Relaxed crystal structures

Pt9Ga3B4 (P-62c), relaxed in r2SCAN:
{"group": "P-62c", "cell": {"a": 8.729, "c": 6.54}, "sites": [["Pt", "6h", 0.1852, 0.0073, 0.25], ["Pt", "12i", 0.1847, 0.7252, 0.0223], ["Ga", "6h", 0.4929, 0.0574, 0.25], ["B", "2c", "1/3", "2/3", 0.25], ["B", "6g", 0.8199, 0, 0]]}

BaPt2Ga3 (Cmcm), relaxed in r2SCAN:
{"group": "Cmcm", "cell": {"a": 10.695, "b": 8.083, "c": 5.546}, "sites": [["Ba", "4c", 0, 0.1561, 0.25], ["Pt", "8e", 0.3006, 0, 0], ["Ga", "4c", 0, 0.5801, 0.25], ["Ga", "8g", 0.1905, 0.7805, 0.25]]}

TmPt3Ga2 (P63/mmc), relaxed in r2SCAN:
{"group": "P6_3/mmc", "cell": {"a": 4.352, "c": 12.255}, "sites": [["Tm", "2b", 0, 0, 0.25], ["Pt", "2a", 0, 0, 0], ["Pt", "4f", "1/3", "2/3", 0.1266], ["Ga", "4f", "1/3", "2/3", 0.5856]]}

CaPt4Ga2 (P42/mnm), relaxed in PBEsol:
{"group": "P4_2/mnm", "cell": {"a": 7.717, "c": 3.983}, "sites": [["Ca", "2a", 0, 0, 0], ["Pt", "8i", 0.1631, 0.5825, 0], ["Ga", "4f", 0.2744, 0.2744, 0]]}

Sr3Pt2Ga (Pnma), relaxed in r2SCAN:
{"group": "Pnma", "cell": {"a": 12.111, "b": 4.38, "c": 12.892}, "sites": [["Sr", "4c", 0.0646, 0.25, 0.1137], ["Sr", "4c", 0.1877, 0.25, 0.8056], ["Sr", "4c", 0.3755, 0.25, 0.0535], ["Pt", "4c", 0.3021, 0.25, 0.4728], ["Pt", "4c", 0.4578, 0.25, 0.8178], ["Ga", "4c", 0.1281, 0.25, 0.3589]]}

Sr3Pt2Ga (Cmcm), relaxed in r2SCAN:
{"group": "Cmcm", "cell": {"a": 4.502, "b": 11.275, "c": 13.351}, "sites": [["Sr", "4c", 0, 0.1488, 0.25], ["Sr", "8f", 0, 0.8606, 0.0741], ["Ga", "4c", 0, 0.4484, 0.25], ["Pt", "8f", 0, 0.56, 0.0891]]}
